Relaxed structures from a DFT study of the reaction O-H* + SnMe4 → O-SnMe3* + CH4 (first ligand exchange) on hydroxylated β-Ga2O3(010), with 5.8 terminal OH and 5.8 bridging OH per nm²

They can include metastable forms and reference structures, such as a clean host or a free molecule. Learned potentials proposed many of the starting structures, and made any amorphous part.

A slab (C4Ga48H44O88Sn), relaxed in r2SCAN+rVV10 with the first 64 atoms held:
185
Lattice="11.595 0 0 -2.9132 11.8541 0 0 0 30" pbc="T T F"
H 0.086 2.013 6
H 5.876 2.017 6.003
H 3.481 5.823 6.08
H 9.279 5.826 6.08
H 0.776 6.104 6.14
H 6.575 6.106 6.142
H 3.143 9.469 6.338
H 8.938 9.467 6.337
O 2.661 6.245 6.365
O 8.458 6.245 6.366
O -0.102 5.953 6.536
O 5.697 5.956 6.537
O 2.764 10.25 6.752
O 8.56 10.249 6.75
O -0.211 1.915 6.909
O 5.583 1.913 6.912
H -0.789 7.461 7.335
H 5.008 7.463 7.335
H 4.661 0.448 7.402
H 10.461 0.448 7.402
H -1.98 11.414 7.382
H 3.818 11.414 7.382
H 4.384 3.201 7.571
H 10.173 3.206 7.567
Ga 0.117 4.928 8.009
Ga 5.914 4.929 8.009
Ga 2.827 6.977 7.999
Ga 8.624 6.977 8
O 1.466 0.061 8.066
O 7.263 0.061 8.067
O -1.32 7.886 8.054
O 4.477 7.888 8.054
O 1.3 11.826 8.139
O 7.098 11.827 8.137
O 1.547 3.789 8.156
O 7.344 3.789 8.156
O 4.306 3.982 8.152
O 10.102 3.982 8.155
O 1.374 8.075 8.207
O 7.172 8.075 8.207
Ga 1.709 9.922 8.244
Ga 7.506 9.922 8.243
Ga 1.116 1.959 8.26
Ga 6.912 1.959 8.261
Ga 2.921 4.041 9.534
Ga 8.717 4.042 9.535
Ga 4.236 1.048 9.645
Ga 10.034 1.049 9.644
O 2.686 2.036 9.598
O 8.483 2.036 9.598
O 0.06 5.902 9.586
O 5.857 5.903 9.587
O 2.857 5.961 9.554
O 8.654 5.961 9.555
Ga -0.029 7.827 9.558
Ga 5.768 7.827 9.558
O 0.17 9.835 9.603
O 5.967 9.835 9.604
Ga -1.381 10.825 9.586
Ga 4.416 10.825 9.586
O 2.834 9.941 9.747
O 8.632 9.941 9.747
O 0.026 1.931 9.768
O 5.823 1.93 9.769
O 4.153 3.98 11.049
O 9.947 3.982 11.049
O -1.294 7.883 11.037
O 4.507 7.879 11.04
O 1.542 3.845 11.134
O 7.338 3.852 11.134
Ga -0.033 4.837 11.069
Ga 5.762 4.848 11.083
Ga 2.898 7.003 11.068
Ga 8.696 7.004 11.071
O 1.329 8.013 11.138
O 7.128 8.013 11.142
O 4.277 0.047 11.186
O 10.071 0.048 11.188
Ga 1.327 1.871 11.221
Ga 7.127 1.874 11.215
Ga 1.546 9.991 11.209
Ga 7.348 9.992 11.214
O -1.403 11.814 11.156
O 4.393 11.818 11.153
Ga 2.994 4.039 12.569
Ga 8.78 4.053 12.564
O 0.047 5.902 12.57
O 5.844 5.899 12.596
O 2.814 5.956 12.581
O 8.612 5.969 12.593
Ga -0.131 7.819 12.562
Ga 5.672 7.815 12.57
O 0.089 9.805 12.644
O 5.892 9.798 12.649
Ga 4.352 1.063 12.725
Ga 10.151 1.065 12.733
O 0.175 1.918 12.747
O 5.963 1.934 12.745
O 2.778 2.056 12.654
O 8.571 2.063 12.653
O 2.705 9.941 12.743
Ga -1.483 10.815 12.713
Ga 4.321 10.805 12.699
O 8.502 9.939 12.751
O 4.293 3.994 14.013
O 10.082 4.002 14.004
O -1.42 7.858 14.014
O 4.374 7.865 14.005
Ga 0.079 4.881 14.085
Ga 5.867 4.901 14.136
Ga 2.795 6.965 14.114
Ga 8.591 6.97 14.135
Ga 7.216 1.908 14.228
O 1.633 3.895 14.171
O 7.431 3.921 14.172
O 7.029 7.948 14.182
O 1.241 7.957 14.151
Ga 1.436 9.961 14.223
Ga 7.232 9.955 14.238
O 4.377 11.831 14.235
O 4.283 0.036 14.25
O 10.071 0.03 14.253
Ga 1.428 1.895 14.259
O -1.428 11.827 14.266
Ga 3.199 4.014 15.54
Ga 8.994 3.995 15.524
Ga -0.293 7.851 15.518
Ga 5.453 7.853 15.549
O 2.827 2.161 15.622
O 8.588 2.156 15.612
O 2.807 5.9 15.63
O 0.09 5.954 15.594
O 0.044 9.7 15.581
O 5.822 9.705 15.605
O 0.05 1.952 15.663
O 5.895 1.973 15.738
O 8.651 5.896 15.67
O 5.852 5.96 15.669
O 8.535 9.893 15.742
Ga 4.252 1.036 15.81
Ga 10.023 1.031 15.812
O 2.735 9.907 15.765
Ga -1.406 10.8 15.809
Ga 4.386 10.823 15.786
H -0.019 2.74 16.235
H -0.355 5.456 16.322
H 3.314 6.412 16.332
H 9.203 6.397 16.341
H 5.311 5.462 16.354
H 6.465 1.632 16.46
H 8 10.273 16.476
H 2.181 10.361 16.45
O 10.342 4.043 16.851
O 4.301 4.298 17.003
O -1.341 7.525 17.013
O 4.255 7.612 16.954
H 3.671 8.373 17.053
H 4.823 3.527 17.243
O 10.192 0.004 17.288
H 7.08 4.266 17.325
O 1.518 11.845 17.282
O 4.397 11.846 17.289
H 7.575 7.509 17.404
H -1.743 8.299 17.418
O -1.222 11.513 17.45
H 0.903 0.137 17.733
H 0.628 11.7 17.657
H 6.41 11.74 17.701
H 10.054 4.089 17.768
H 3.557 11.745 17.762
H 8.036 3.225 18.421
C 7.276 4.007 18.368
C 7.25 7.573 18.443
H 6.166 7.683 18.476
H 6.354 3.603 18.791
H 7.713 8.447 18.905
H -1.091 6.011 19.014
Sn 7.815 5.779 19.497
C 9.934 5.722 19.897
H 10.232 4.726 20.227
H -1.426 6.426 20.697
H 5.659 5.708 21.151
C 6.73 5.708 21.353
H 6.983 4.805 21.909
H 6.97 6.575 21.967

A slab (C4Ga48H44O88Sn), relaxed in r2SCAN+rVV10 with the first 64 atoms held:
185
Lattice="11.595 0 0 -2.9132 11.8541 0 0 0 30" pbc="T T F"
H 0.086 2.013 6
H 5.876 2.017 6.003
H 3.481 5.823 6.08
H 9.279 5.826 6.08
H 0.776 6.104 6.14
H 6.575 6.106 6.142
H 3.143 9.469 6.338
H 8.938 9.467 6.337
O 2.661 6.245 6.365
O 8.458 6.245 6.366
O -0.102 5.953 6.536
O 5.697 5.956 6.537
O 2.764 10.25 6.752
O 8.56 10.249 6.75
O -0.211 1.915 6.909
O 5.583 1.913 6.912
H -0.789 7.461 7.335
H 5.008 7.463 7.335
H 4.661 0.448 7.402
H 10.461 0.448 7.402
H -1.98 11.414 7.382
H 3.818 11.414 7.382
H 4.384 3.201 7.571
H 10.173 3.206 7.567
Ga 0.117 4.928 8.009
Ga 5.914 4.929 8.009
Ga 2.827 6.977 7.999
Ga 8.624 6.977 8
O 1.466 0.061 8.066
O 7.263 0.061 8.067
O -1.32 7.886 8.054
O 4.477 7.888 8.054
O 1.3 11.826 8.139
O 7.098 11.827 8.137
O 1.547 3.789 8.156
O 7.344 3.789 8.156
O 4.306 3.982 8.152
O 10.102 3.982 8.155
O 1.374 8.075 8.207
O 7.172 8.075 8.207
Ga 1.709 9.922 8.244
Ga 7.506 9.922 8.243
Ga 1.116 1.959 8.26
Ga 6.912 1.959 8.261
Ga 2.921 4.041 9.534
Ga 8.717 4.042 9.535
Ga 4.236 1.048 9.645
Ga 10.034 1.049 9.644
O 2.686 2.036 9.598
O 8.483 2.036 9.598
O 0.06 5.902 9.586
O 5.857 5.903 9.587
O 2.857 5.961 9.554
O 8.654 5.961 9.555
Ga -0.029 7.827 9.558
Ga 5.768 7.827 9.558
O 0.17 9.835 9.603
O 5.967 9.835 9.604
Ga -1.381 10.825 9.586
Ga 4.416 10.825 9.586
O 2.834 9.941 9.747
O 8.632 9.941 9.747
O 0.026 1.931 9.768
O 5.823 1.93 9.769
O 4.151 3.979 11.048
O 9.946 3.978 11.048
O -1.294 7.884 11.037
O 4.506 7.878 11.041
O 1.541 3.846 11.131
O 7.339 3.848 11.135
Ga -0.036 4.836 11.066
Ga 5.763 4.84 11.073
Ga 2.897 7.004 11.069
Ga 8.696 7.004 11.072
O 1.331 8.017 11.138
O 7.127 8.012 11.14
O 10.072 0.047 11.188
O 4.277 0.051 11.19
Ga 1.33 1.867 11.219
Ga 7.126 1.869 11.221
Ga 1.549 9.996 11.214
Ga 7.346 9.991 11.213
O -1.403 11.813 11.157
O 4.396 11.814 11.158
Ga 2.984 4.041 12.561
Ga 8.781 4.044 12.564
O 0.046 5.907 12.562
O 5.846 5.897 12.58
O 2.812 5.958 12.584
O 8.613 5.962 12.59
Ga -0.126 7.825 12.56
Ga 5.671 7.814 12.568
O 0.092 9.806 12.646
Ga 4.355 1.068 12.734
Ga 10.15 1.059 12.735
O 0.171 1.917 12.741
O 5.972 1.926 12.748
O 2.776 2.059 12.655
O 8.574 2.059 12.66
O 5.889 9.796 12.651
O 2.707 9.947 12.749
O 8.502 9.935 12.747
Ga -1.482 10.81 12.712
Ga 4.322 10.812 12.715
O 4.284 4.01 14.009
O 10.087 4.007 14
O 4.381 7.844 14.017
O -1.414 7.853 14.015
Ga 0.078 4.892 14.077
Ga 5.875 4.889 14.104
Ga 2.794 6.961 14.123
Ga 8.6 6.961 14.133
O 1.63 3.905 14.161
O 7.437 3.916 14.179
O 7.037 7.934 14.172
O 1.246 7.957 14.153
Ga 7.237 9.95 14.236
Ga 1.445 9.971 14.234
O 4.272 0.046 14.262
O 10.064 0.023 14.255
Ga 1.406 1.891 14.255
Ga 7.219 1.896 14.256
O -1.438 11.823 14.263
O 4.367 11.827 14.264
Ga 3.183 4 15.512
Ga 9.015 3.991 15.526
Ga 5.482 7.844 15.54
Ga -0.285 7.854 15.516
O 0.022 1.961 15.643
O 5.826 1.98 15.641
O 2.772 2.164 15.625
O 8.591 2.16 15.629
O 5.882 5.942 15.642
O 0.108 5.957 15.591
O 0.044 9.701 15.582
O 5.833 9.687 15.591
O 2.827 5.896 15.654
O 8.669 5.894 15.674
O 8.54 9.877 15.738
Ga 4.209 1.047 15.826
Ga 10.012 1.014 15.823
O 2.737 9.903 15.754
Ga -1.408 10.798 15.809
Ga 4.394 10.806 15.813
H -0.04 2.743 16.223
H 5.904 2.663 16.324
H -0.34 5.455 16.314
H 5.376 5.456 16.34
H 3.357 6.413 16.336
H 9.224 6.398 16.34
H 2.202 10.341 16.461
H 8.007 10.271 16.468
O 10.372 4.052 16.849
O 4.431 4.074 16.915
O -1.321 7.519 17.02
O 4.354 7.536 16.995
O 4.436 0.007 17.285
H 7.194 4.408 17.3
H 3.88 8.32 17.289
O 7.322 11.843 17.291
H -1.732 8.294 17.416
O -1.246 11.521 17.447
O 4.56 11.554 17.439
H 7.625 7.552 17.48
H 0.843 0.082 17.731
H 6.645 0.1 17.732
H 0.648 11.703 17.684
H 6.448 11.686 17.69
H 10.084 4.112 17.765
H 4.066 4.198 17.795
C 7.35 4.074 18.329
H 8.097 3.279 18.359
C 7.365 7.621 18.537
H 6.292 7.787 18.627
H 6.407 3.656 18.682
H 7.896 8.468 18.976
H -1.012 6.032 19.055
Sn 7.904 5.789 19.537
C 10.024 5.694 19.928
H 10.318 4.677 20.193
H -1.326 6.347 20.766
H 5.74 5.702 21.183
C 6.811 5.661 21.386
H 7.036 4.726 21.899
H 7.072 6.492 22.04

A slab (C4Ga48H44O88Sn), relaxed in r2SCAN+rVV10 with the first 64 atoms held:
185
Lattice="11.595 0 0 -2.9132 11.8541 0 0 0 30" pbc="T T F"
H 0.086 2.013 6
H 5.876 2.017 6.003
H 3.481 5.823 6.08
H 9.279 5.826 6.08
H 0.776 6.104 6.14
H 6.575 6.106 6.142
H 3.143 9.469 6.338
H 8.938 9.467 6.337
O 2.661 6.245 6.365
O 8.458 6.245 6.366
O -0.102 5.953 6.536
O 5.697 5.956 6.537
O 2.764 10.25 6.752
O 8.56 10.249 6.75
O -0.211 1.915 6.909
O 5.583 1.913 6.912
H -0.789 7.461 7.335
H 5.008 7.463 7.335
H 4.661 0.448 7.402
H 10.461 0.448 7.402
H -1.98 11.414 7.382
H 3.818 11.414 7.382
H 4.384 3.201 7.571
H 10.173 3.206 7.567
Ga 0.117 4.928 8.009
Ga 5.914 4.929 8.009
Ga 2.827 6.977 7.999
Ga 8.624 6.977 8
O 1.466 0.061 8.066
O 7.263 0.061 8.067
O -1.32 7.886 8.054
O 4.477 7.888 8.054
O 1.3 11.826 8.139
O 7.098 11.827 8.137
O 1.547 3.789 8.156
O 7.344 3.789 8.156
O 4.306 3.982 8.152
O 10.102 3.982 8.155
O 1.374 8.075 8.207
O 7.172 8.075 8.207
Ga 1.709 9.922 8.244
Ga 7.506 9.922 8.243
Ga 1.116 1.959 8.26
Ga 6.912 1.959 8.261
Ga 2.921 4.041 9.534
Ga 8.717 4.042 9.535
Ga 4.236 1.048 9.645
Ga 10.034 1.049 9.644
O 2.686 2.036 9.598
O 8.483 2.036 9.598
O 0.06 5.902 9.586
O 5.857 5.903 9.587
O 2.857 5.961 9.554
O 8.654 5.961 9.555
Ga -0.029 7.827 9.558
Ga 5.768 7.827 9.558
O 0.17 9.835 9.603
O 5.967 9.835 9.604
Ga -1.381 10.825 9.586
Ga 4.416 10.825 9.586
O 2.834 9.941 9.747
O 8.632 9.941 9.747
O 0.026 1.931 9.768
O 5.823 1.93 9.769
O 4.15 3.978 11.047
O 9.947 3.98 11.048
O -1.294 7.879 11.04
O 4.504 7.881 11.04
O 1.541 3.846 11.133
O 7.338 3.847 11.133
Ga -0.035 4.838 11.069
Ga 5.761 4.838 11.068
Ga 2.897 7.002 11.073
Ga 8.694 7.002 11.074
O 1.33 8.015 11.139
O 7.127 8.015 11.139
O 4.275 0.048 11.189
O 10.072 0.048 11.188
Ga 1.329 1.868 11.219
Ga 7.127 1.869 11.22
Ga 1.549 9.992 11.213
Ga 7.346 9.993 11.211
O -1.401 11.813 11.157
O 4.396 11.814 11.157
Ga 2.983 4.042 12.56
Ga 8.781 4.042 12.562
O 0.048 5.903 12.57
O 5.845 5.903 12.568
O 2.814 5.959 12.591
O 8.61 5.959 12.593
Ga -0.128 7.819 12.566
Ga 5.67 7.819 12.565
O 0.089 9.8 12.65
O 5.887 9.8 12.649
Ga 4.353 1.063 12.734
Ga 10.15 1.063 12.732
O 0.172 1.92 12.742
O 5.97 1.922 12.743
O 2.776 2.059 12.659
O 8.574 2.06 12.658
O 2.706 9.941 12.747
O 8.503 9.943 12.746
Ga -1.479 10.814 12.714
Ga 4.318 10.813 12.711
O 4.293 4.005 13.999
O 10.09 4.009 14.002
O -1.418 7.844 14.018
O 4.381 7.842 14.019
Ga 0.082 4.895 14.09
Ga 5.879 4.893 14.085
Ga 2.796 6.954 14.138
Ga 8.593 6.955 14.14
O 1.637 3.91 14.167
O 7.434 3.909 14.168
O 1.242 7.944 14.163
O 7.039 7.944 14.163
Ga 1.441 9.955 14.233
Ga 7.239 9.957 14.229
O 4.263 0.03 14.255
O 10.058 0.032 14.255
Ga 1.41 1.897 14.257
Ga 7.206 1.897 14.259
O -1.435 11.828 14.266
O 4.359 11.829 14.261
Ga 3.211 3.994 15.513
Ga 9.008 3.995 15.516
Ga -0.309 7.849 15.534
Ga 5.495 7.844 15.531
O 0.02 1.972 15.637
O 5.819 1.963 15.647
O 2.782 2.165 15.635
O 8.578 2.167 15.634
O 5.905 5.949 15.61
O 0.105 5.954 15.614
O 0.04 9.693 15.587
O 5.832 9.692 15.582
O 2.853 5.882 15.674
O 8.65 5.885 15.678
O 2.736 9.892 15.744
O 8.54 9.89 15.731
Ga 4.207 1.022 15.819
Ga 10.008 1.028 15.817
Ga -1.405 10.801 15.81
Ga 4.387 10.798 15.801
H -0.037 2.748 16.225
H 5.753 2.746 16.224
H -0.354 5.465 16.339
H 5.447 5.463 16.336
H 3.388 6.397 16.354
H 9.185 6.398 16.359
H 2.202 10.31 16.462
H 8.014 10.289 16.463
O 4.536 4.041 16.867
O 10.332 4.043 16.87
O -1.382 7.513 17.013
O 4.415 7.498 17.004
O 10.242 0.013 17.292
O 1.521 11.845 17.286
H -1.825 8.28 17.391
H 4.015 8.263 17.428
O -1.251 11.531 17.445
O 4.562 11.546 17.43
H 0.836 0.092 17.723
H 6.658 0.131 17.7
H 0.648 11.686 17.688
H 6.456 11.727 17.699
H 4.232 4.018 17.778
H 10.03 4.026 17.782
H 6.723 9.22 17.824
H 6.879 7.698 18.729
C 6.955 8.784 18.794
H 3.226 9.749 18.882
H 7.97 9.065 19.082
H 3.359 8.1 19.56
C 3.516 9.161 19.755
H 8.127 0.378 19.963
H 9.842 0.059 20.262
Sn 5.577 9.545 20.27
H 2.873 9.454 20.586
C 5.914 11.654 20.565
H 8.697 0.058 21.616
H 5.783 7.448 22.017
C 5.977 8.515 22.125
H 7.018 8.65 22.42
H 5.339 8.904 22.918

A slab (C4Ga48H44O88Sn), relaxed in r2SCAN+rVV10 with the first 64 atoms held:
185
Lattice="11.595 0 0 -2.9132 11.8541 0 0 0 30" pbc="T T F"
H 0.086 2.013 6
H 5.876 2.017 6.003
H 3.481 5.823 6.08
H 9.279 5.826 6.08
H 0.776 6.104 6.14
H 6.575 6.106 6.142
H 3.143 9.469 6.338
H 8.938 9.467 6.337
O 2.661 6.245 6.366
O 8.458 6.245 6.366
O -0.102 5.953 6.536
O 5.697 5.956 6.538
O 8.56 10.249 6.75
O 2.764 10.25 6.752
O -0.211 1.915 6.909
O 5.583 1.913 6.912
H -0.789 7.461 7.334
H 5.008 7.463 7.335
H 4.661 0.448 7.402
H 10.461 0.448 7.402
H -1.98 11.414 7.382
H 3.818 11.414 7.382
H 4.384 3.201 7.571
H 10.173 3.206 7.567
Ga 0.117 4.928 8.009
Ga 5.914 4.929 8.009
Ga 2.827 6.977 7.999
Ga 8.624 6.977 8
O 1.466 0.061 8.066
O 7.262 0.062 8.067
O -1.32 7.886 8.054
O 4.476 7.888 8.054
O 1.3 11.826 8.138
O 7.098 11.827 8.137
O 1.547 3.789 8.156
O 7.344 3.789 8.156
O 4.306 3.982 8.152
O 10.102 3.982 8.155
O 1.374 8.075 8.206
O 7.172 8.075 8.206
Ga 1.709 9.922 8.244
Ga 7.506 9.922 8.244
Ga 1.116 1.959 8.26
Ga 6.912 1.959 8.261
Ga 2.921 4.041 9.534
Ga 8.717 4.042 9.535
Ga 4.236 1.048 9.644
Ga 10.034 1.049 9.644
O 2.686 2.036 9.598
O 8.483 2.036 9.598
O 0.06 5.902 9.586
O 5.857 5.903 9.587
O 2.857 5.961 9.554
O 8.654 5.961 9.554
Ga -0.03 7.827 9.558
Ga 5.768 7.827 9.558
O 0.17 9.834 9.603
O 5.967 9.835 9.604
Ga -1.381 10.825 9.586
Ga 4.416 10.825 9.586
O 2.834 9.941 9.747
O 8.632 9.941 9.747
O 0.026 1.931 9.768
O 5.823 1.93 9.769
O 4.15 3.979 11.048
O -1.29 7.876 11.042
O 4.505 7.889 11.037
O 1.542 3.849 11.132
O 7.338 3.847 11.133
O 9.949 3.981 11.05
Ga -0.034 4.844 11.078
Ga 5.762 4.838 11.069
Ga 2.901 7.006 11.069
Ga 8.694 7.006 11.066
O 1.33 8.01 11.141
O 7.128 8.019 11.138
O 4.274 0.045 11.188
O 10.075 0.051 11.189
Ga 1.328 1.87 11.216
Ga 7.127 1.869 11.221
Ga 1.549 9.989 11.215
Ga 7.345 9.996 11.212
O -1.402 11.813 11.156
O 4.393 11.814 11.156
Ga 2.983 4.049 12.562
Ga 8.784 4.043 12.567
O 0.049 5.891 12.594
O 5.842 5.909 12.565
O 2.821 5.967 12.587
O 8.606 5.96 12.579
Ga -0.124 7.808 12.57
Ga 5.67 7.828 12.563
O 0.095 9.791 12.65
O 5.888 9.813 12.647
Ga 4.356 1.057 12.734
Ga 10.15 1.067 12.733
O 0.171 1.93 12.744
O 5.97 1.917 12.744
O 2.778 2.056 12.654
O 8.574 2.061 12.653
O 8.501 9.949 12.749
Ga -1.473 10.803 12.707
Ga 4.312 10.813 12.713
O 2.704 9.934 12.751
O 4.291 4.002 13.999
O 10.074 4.009 14.02
O -1.417 7.851 14.012
O 4.378 7.862 14.015
Ga 0.076 4.873 14.121
Ga 5.874 4.894 14.08
Ga 2.801 6.961 14.131
Ga 8.586 6.974 14.108
O 7.034 7.966 14.147
Ga 1.433 1.89 14.229
O 1.651 3.92 14.162
O 7.423 3.906 14.166
O 1.237 7.933 14.182
Ga 1.441 9.948 14.243
Ga 7.237 9.979 14.233
O 4.269 0.023 14.255
O 10.081 0.058 14.271
Ga 7.212 1.894 14.257
O -1.419 11.82 14.251
O 4.364 11.826 14.262
Ga 3.209 3.991 15.52
Ga 8.972 4.015 15.529
Ga -0.323 7.836 15.541
Ga 5.505 7.86 15.518
O 0.051 2.043 15.628
O 2.788 2.156 15.622
O 8.587 2.167 15.616
O 8.6 5.919 15.635
O 5.891 5.963 15.593
O 0.034 9.685 15.597
O 5.846 9.707 15.589
O 5.827 1.953 15.653
O 0.065 5.928 15.66
O 2.864 5.893 15.671
O 2.747 9.893 15.75
Ga 4.216 1.017 15.82
Ga 10.039 1.081 15.828
O 8.536 9.9 15.755
Ga -1.401 10.808 15.804
Ga 4.398 10.812 15.813
H 5.755 2.743 16.222
H 5.442 5.46 16.315
H 3.415 6.398 16.339
H 9.133 6.434 16.315
H -0.462 5.444 16.351
H 0.47 2.254 16.474
H 2.21 10.29 16.476
H 8 10.342 16.455
O 4.564 4.043 16.843
O 10.112 4.147 17
O 4.458 7.528 17.018
O -1.475 7.552 16.983
H 1.368 4.303 17.227
H -1.983 8.337 17.214
O 10.279 0.047 17.293
O 1.501 11.843 17.291
H 4.031 8.302 17.398
O 4.591 11.546 17.443
O -1.292 11.639 17.399
H 1.803 7.454 17.521
H 6.705 0.153 17.725
H 0.629 11.7 17.697
H -2.174 11.84 17.74
H 6.49 11.752 17.694
H 4.279 4.101 17.759
H 9.678 4.467 17.796
C 1.502 3.94 18.25
H 2.242 3.139 18.281
H 0.541 3.538 18.57
C 1.5 7.478 18.57
H 0.422 7.621 18.622
H 4.724 5.983 19.036
H 1.998 8.316 19.062
Sn 2.053 5.62 19.51
C 4.179 5.553 19.877
H 4.513 4.529 20.057
H 4.405 6.14 20.767
H -0.073 5.408 21.203
C 1.003 5.415 21.377
H 1.283 4.484 21.868
H 1.242 6.247 22.039

A slab (Ga48H32O88), relaxed in r2SCAN+rVV10 with the first 64 atoms held:
168
Lattice="11.595 0 0 -2.9132 11.8541 0 0 0 30" pbc="T T F"
H 0.086 2.013 6
H 5.876 2.017 6.003
H 3.481 5.823 6.08
H 9.279 5.826 6.08
H 0.776 6.104 6.14
H 6.575 6.106 6.142
H 3.143 9.469 6.338
H 8.938 9.467 6.337
O 2.661 6.245 6.366
O 8.458 6.245 6.366
O -0.102 5.953 6.536
O 5.697 5.956 6.538
O 8.56 10.249 6.75
O 2.764 10.25 6.752
O -0.211 1.915 6.909
O 5.583 1.913 6.912
H -0.789 7.461 7.334
H 5.008 7.463 7.335
H 4.661 0.448 7.402
H 10.461 0.448 7.402
H -1.98 11.414 7.382
H 3.818 11.414 7.382
H 4.384 3.201 7.571
H 10.173 3.206 7.567
Ga 0.117 4.928 8.009
Ga 5.914 4.929 8.009
Ga 2.827 6.977 7.999
Ga 8.624 6.977 8
O 1.466 0.061 8.066
O 7.262 0.062 8.067
O -1.32 7.886 8.054
O 4.476 7.888 8.054
O 1.3 11.826 8.138
O 7.098 11.827 8.137
O 1.547 3.789 8.156
O 7.344 3.789 8.156
O 4.306 3.982 8.152
O 10.102 3.982 8.155
O 1.374 8.075 8.206
O 7.172 8.075 8.206
Ga 1.709 9.922 8.244
Ga 7.506 9.922 8.244
Ga 1.116 1.959 8.26
Ga 6.912 1.959 8.261
Ga 2.921 4.041 9.534
Ga 8.717 4.042 9.535
Ga 4.236 1.048 9.644
Ga 10.034 1.049 9.644
O 2.686 2.036 9.598
O 8.483 2.036 9.598
O 0.06 5.902 9.586
O 5.857 5.903 9.587
O 2.857 5.961 9.554
O 8.654 5.961 9.554
Ga -0.03 7.827 9.558
Ga 5.768 7.827 9.558
O 0.17 9.834 9.603
O 5.967 9.835 9.604
Ga -1.381 10.825 9.586
Ga 4.416 10.825 9.586
O 2.834 9.941 9.747
O 8.632 9.941 9.747
O 0.026 1.931 9.768
O 5.823 1.93 9.769
O 9.948 3.981 11.047
O -1.293 7.881 11.039
O 4.507 7.877 11.041
O 1.544 3.847 11.136
O 7.338 3.851 11.132
O 4.152 3.982 11.05
Ga -0.032 4.838 11.07
Ga 5.762 4.848 11.081
Ga 2.898 7.001 11.072
Ga 8.696 7.004 11.071
O 1.329 8.012 11.138
O 7.128 8.013 11.141
O 4.277 0.045 11.185
O 10.073 0.048 11.188
Ga 1.328 1.871 11.222
Ga 7.127 1.873 11.215
Ga 1.546 9.989 11.209
Ga 7.349 9.991 11.215
O -1.403 11.815 11.157
O 4.394 11.818 11.151
Ga 2.993 4.042 12.573
Ga 8.781 4.051 12.56
O 0.048 5.9 12.572
O 5.845 5.898 12.594
O 2.816 5.959 12.589
O 8.612 5.966 12.592
Ga -0.13 7.818 12.565
Ga 5.672 7.814 12.57
O 0.087 9.804 12.644
O 5.893 9.797 12.646
Ga 4.351 1.062 12.725
Ga 10.154 1.066 12.73
O 0.177 1.921 12.749
O 5.962 1.932 12.743
O 2.777 2.058 12.656
O 8.574 2.062 12.65
O 2.705 9.937 12.74
Ga -1.481 10.817 12.714
Ga 4.321 10.801 12.694
O 8.503 9.942 12.752
O 4.294 3.988 14.014
O 10.089 4.003 14
O -1.423 7.853 14.016
O 4.38 7.867 14.011
Ga 0.085 4.886 14.089
Ga 5.87 4.89 14.128
Ga 2.798 6.973 14.123
Ga 8.589 6.963 14.138
O 4.278 0.03 14.247
Ga 7.215 1.903 14.225
O 1.638 3.9 14.181
O 7.436 3.914 14.16
O 1.236 7.952 14.151
O 7.034 7.951 14.18
Ga 1.435 9.954 14.222
Ga 7.236 9.96 14.239
O 4.38 11.827 14.229
O 10.071 0.035 14.252
Ga 1.431 1.899 14.262
O -1.427 11.83 14.266
Ga 3.213 4.014 15.549
Ga 8.995 3.999 15.509
Ga -0.309 7.849 15.528
Ga 5.474 7.847 15.54
O 2.831 2.162 15.625
O 8.582 2.161 15.617
O 2.83 5.911 15.642
O 0.091 5.956 15.604
O 0.04 9.695 15.584
O 5.828 9.705 15.603
O 0.049 1.957 15.664
O 5.901 1.957 15.733
O 5.87 5.949 15.651
O 8.641 5.889 15.672
O 2.738 9.891 15.745
Ga 4.253 1.029 15.807
Ga 10.02 1.037 15.809
O 8.533 9.908 15.75
Ga -1.404 10.805 15.811
Ga 4.383 10.811 15.773
H -0.023 2.745 16.235
H -0.358 5.467 16.334
H 6.469 1.591 16.444
H 5.363 5.462 16.362
H 3.34 6.403 16.35
H 9.171 6.4 16.356
H 2.188 10.322 16.444
H 7.997 10.316 16.471
O 10.32 4.034 16.859
O 4.301 4.298 17.017
O -1.378 7.52 17.01
O 4.378 7.567 17.005
O 10.189 0.003 17.281
H 3.899 8.348 17.297
O 1.53 11.843 17.281
O 4.386 11.831 17.28
H 4.725 3.509 17.364
H -1.771 8.297 17.417
O -1.21 11.529 17.445
H 0.92 0.159 17.729
H 0.644 11.699 17.664
H 3.539 11.735 17.743
H 6.408 11.736 17.694
H 10.026 4.043 17.774
